Relaxed surfaces of Co4O8Cs (P63/mmc)

Miller indices refer to the conventional cell with roughly a = 5.6 Å, c = 14.2 Å. A slab's termination, or an adsorbate's site, needn't be the most stable one. Unless it was free, the lattice is the bulk crystal's, which may come from another functional.

A (0001) slab with O added as an adsorbate (16 Co, 4 Cs and 33 O atoms, net moment 10 μB), relaxed in RPBE with the first 43 atoms held:
53
Lattice="5.707 0 0 0 9.8847 0 0 0 31.1627" pbc="T T F"
Cs 0 6.578 7.318
O 1.424 0.824 9.676
O 4.283 0.824 9.676
O 0 3.308 9.686
O 2.853 3.306 9.685
O 1.425 5.765 9.693
O 4.282 5.765 9.693
O 0 8.227 9.685
O 2.853 8.223 9.681
Co 0 0.009 10.621
Co 2.853 0.003 10.608
Co 1.428 2.471 10.608
Co 4.279 2.471 10.608
Co 2.853 4.933 10.648
Co 0 4.936 10.657
Co 1.431 7.415 10.657
Co 4.276 7.415 10.657
O 2.853 1.645 11.557
O 0 1.652 11.568
O 1.427 4.11 11.591
O 4.28 4.11 11.591
O 0 6.593 11.592
O 2.853 6.592 11.602
O 1.432 9.067 11.58
O 4.275 9.067 11.58
Cs 0 3.301 14.329
Cs 2.853 8.244 14.333
O 0 1.649 17.061
O 2.853 1.65 17.071
O 1.422 4.125 17.083
O 4.285 4.125 17.083
O 0 6.587 17.105
O 2.853 6.594 17.094
O 1.426 9.052 17.072
O 4.281 9.052 17.072
Co 1.422 2.473 18.005
Co 4.285 2.473 18.005
Co 2.853 4.951 18.042
Co 0 9.876 18.015
Co 2.853 9.878 18.006
Co 0 4.945 18.055
Co 1.425 7.413 18.055
Co 4.282 7.413 18.055
O 1.427 0.828 18.975
O 4.28 0.828 18.975
O 2.853 3.242 18.952
O 0 3.288 18.988
O 0 8.28 18.976
O 2.853 8.263 18.971
O 1.264 5.877 19.102
O 4.443 5.877 19.102
O 2.853 5.599 19.799
Cs 2.853 1.675 21.361

A (0001) slab with O added as an adsorbate (16 Co, 4 Cs and 33 O atoms, net moment 12 μB), relaxed in RPBE with the first 43 atoms held:
53
Lattice="5.707 0 0 0 9.8847 0 0 0 31.1627" pbc="T T F"
Cs 0 6.578 7.318
O 1.424 0.824 9.676
O 4.283 0.824 9.676
O 0 3.308 9.686
O 2.853 3.306 9.685
O 1.425 5.765 9.693
O 4.282 5.765 9.693
O 0 8.227 9.685
O 2.853 8.223 9.681
Co 0 0.009 10.621
Co 2.853 0.003 10.608
Co 1.428 2.471 10.608
Co 4.279 2.471 10.608
Co 2.853 4.933 10.648
Co 0 4.936 10.657
Co 1.431 7.415 10.657
Co 4.276 7.415 10.657
O 2.853 1.645 11.557
O 0 1.652 11.568
O 1.427 4.11 11.591
O 4.28 4.11 11.591
O 0 6.593 11.592
O 2.853 6.592 11.602
O 1.432 9.067 11.58
O 4.275 9.067 11.58
Cs 0 3.301 14.329
Cs 2.853 8.244 14.333
O 0 1.649 17.061
O 2.853 1.65 17.071
O 1.422 4.125 17.083
O 4.285 4.125 17.083
O 0 6.587 17.105
O 2.853 6.594 17.094
O 1.426 9.052 17.072
O 4.281 9.052 17.072
Co 1.422 2.473 18.005
Co 4.285 2.473 18.005
Co 2.853 4.951 18.042
Co 0 9.876 18.015
Co 2.853 9.878 18.006
Co 0 4.945 18.055
Co 1.425 7.413 18.055
Co 4.282 7.413 18.055
O 1.433 0.828 18.96
O 4.274 0.828 18.96
O 2.853 3.283 18.96
O 1.425 5.763 18.984
O 4.282 5.763 18.984
O 0 8.251 18.98
O 2.853 8.251 18.98
O 0 3.255 19.112
O 0 3.171 20.471
Cs 2.854 1.863 21.48

A (0001) slab with Cl added as an adsorbate (1 Cl, 16 Co, 4 Cs and 32 O atoms, net moment 4.8 μB), relaxed in RPBE with the first 43 atoms held:
53
Lattice="5.707 0 0 0 9.8847 0 0 0 31.1627" pbc="T T F"
Cs 0 6.578 7.318
O 1.424 0.824 9.676
O 4.283 0.824 9.676
O 0 3.308 9.686
O 2.853 3.306 9.685
O 1.425 5.765 9.693
O 4.282 5.765 9.693
O 0 8.227 9.685
O 2.853 8.223 9.681
Co 0 0.009 10.621
Co 2.853 0.003 10.608
Co 1.428 2.471 10.608
Co 4.279 2.471 10.608
Co 2.853 4.933 10.648
Co 0 4.936 10.657
Co 1.431 7.415 10.657
Co 4.276 7.415 10.657
O 2.853 1.645 11.557
O 0 1.652 11.568
O 1.427 4.11 11.591
O 4.28 4.11 11.591
O 0 6.593 11.592
O 2.853 6.592 11.602
O 1.432 9.067 11.58
O 4.275 9.067 11.58
Cs 0 3.301 14.329
Cs 2.853 8.244 14.333
O 0 1.649 17.061
O 2.853 1.65 17.071
O 1.422 4.125 17.083
O 4.285 4.125 17.083
O 0 6.587 17.105
O 2.853 6.594 17.094
O 1.426 9.052 17.072
O 4.281 9.052 17.072
Co 1.422 2.473 18.005
Co 4.285 2.473 18.005
Co 2.853 4.951 18.042
Co 0 9.876 18.015
Co 2.853 9.878 18.006
Co 0 4.945 18.055
Co 1.425 7.413 18.055
Co 4.282 7.413 18.055
O 1.43 0.824 18.943
O 4.277 0.824 18.943
O 0 3.284 18.947
O 2.853 3.285 18.955
O 1.43 5.766 18.976
O 4.277 5.766 18.976
O 0 8.246 18.966
O 2.853 8.248 18.953
Cs 2.853 1.737 22.054
Cl 0 1.834 23.767

A (0001) slab with Cl added as an adsorbate (1 Cl, 16 Co, 4 Cs and 32 O atoms, net moment 12.2 μB), relaxed in RPBE with the first 43 atoms held:
53
Lattice="5.707 0 0 0 9.8847 0 0 0 31.1627" pbc="T T F"
Cs 0 6.578 7.318
O 1.424 0.824 9.676
O 4.283 0.824 9.676
O 0 3.308 9.686
O 2.853 3.306 9.685
O 1.425 5.765 9.693
O 4.282 5.765 9.693
O 0 8.227 9.685
O 2.853 8.223 9.681
Co 0 0.009 10.621
Co 2.853 0.003 10.608
Co 1.428 2.471 10.608
Co 4.279 2.471 10.608
Co 2.853 4.933 10.648
Co 0 4.936 10.657
Co 1.431 7.415 10.657
Co 4.276 7.415 10.657
O 2.853 1.645 11.557
O 0 1.652 11.568
O 1.427 4.11 11.591
O 4.28 4.11 11.591
O 0 6.593 11.592
O 2.853 6.592 11.602
O 1.432 9.067 11.58
O 4.275 9.067 11.58
Cs 0 3.301 14.329
Cs 2.853 8.244 14.333
O 0 1.649 17.061
O 2.853 1.65 17.071
O 1.422 4.125 17.083
O 4.285 4.125 17.083
O 0 6.587 17.105
O 2.853 6.594 17.094
O 1.426 9.052 17.072
O 4.281 9.052 17.072
Co 1.422 2.473 18.005
Co 4.285 2.473 18.005
Co 2.853 4.951 18.042
Co 0 9.876 18.015
Co 2.853 9.878 18.006
Co 0 4.945 18.055
Co 1.425 7.413 18.055
Co 4.282 7.413 18.055
O 1.426 0.824 18.93
O 4.281 0.825 18.934
O 2.856 3.291 18.956
O 5.705 3.286 18.968
O 1.43 5.763 18.986
O 4.277 5.761 18.996
O 0 8.246 18.969
O 2.854 8.246 18.964
Cs 4.203 3.963 22.097
Cl 1.349 3.986 23.815

A (0001) slab (16 Co, 4 Cs and 32 O atoms, net moment 4.2 μB), relaxed in RPBE with the first 43 atoms held:
52
Lattice="5.707 0 0 0 9.8847 0 0 0 31.1627" pbc="T T F"
Cs 0 6.578 7.318
O 1.424 0.824 9.676
O 4.283 0.824 9.676
O 0 3.308 9.686
O 2.853 3.306 9.685
O 1.425 5.765 9.693
O 4.282 5.765 9.693
O 0 8.227 9.685
O 2.853 8.223 9.681
Co 0 0.009 10.621
Co 2.853 0.003 10.608
Co 1.428 2.471 10.608
Co 4.279 2.471 10.608
Co 2.853 4.933 10.648
Co 0 4.936 10.657
Co 1.431 7.415 10.657
Co 4.276 7.415 10.657
O 2.853 1.645 11.557
O 0 1.652 11.568
O 1.427 4.11 11.591
O 4.28 4.11 11.591
O 0 6.593 11.592
O 2.853 6.592 11.602
O 1.432 9.067 11.58
O 4.275 9.067 11.58
Cs 0 3.301 14.329
Cs 2.853 8.244 14.333
O 0 1.649 17.061
O 2.853 1.65 17.071
O 1.422 4.125 17.083
O 4.285 4.125 17.083
O 0 6.587 17.105
O 2.853 6.594 17.094
O 1.426 9.052 17.072
O 4.281 9.052 17.072
Co 1.422 2.473 18.005
Co 4.285 2.473 18.005
Co 2.853 4.951 18.042
Co 0 9.876 18.015
Co 2.853 9.878 18.006
Co 0 4.945 18.055
Co 1.425 7.413 18.055
Co 4.282 7.413 18.055
O 1.429 0.823 18.969
O 4.278 0.823 18.969
O 0 3.281 18.982
O 2.853 3.284 18.978
O 1.429 5.767 18.986
O 4.278 5.767 18.986
O 0 8.248 18.978
O 2.853 8.251 18.977
Cs 2.853 1.626 21.34
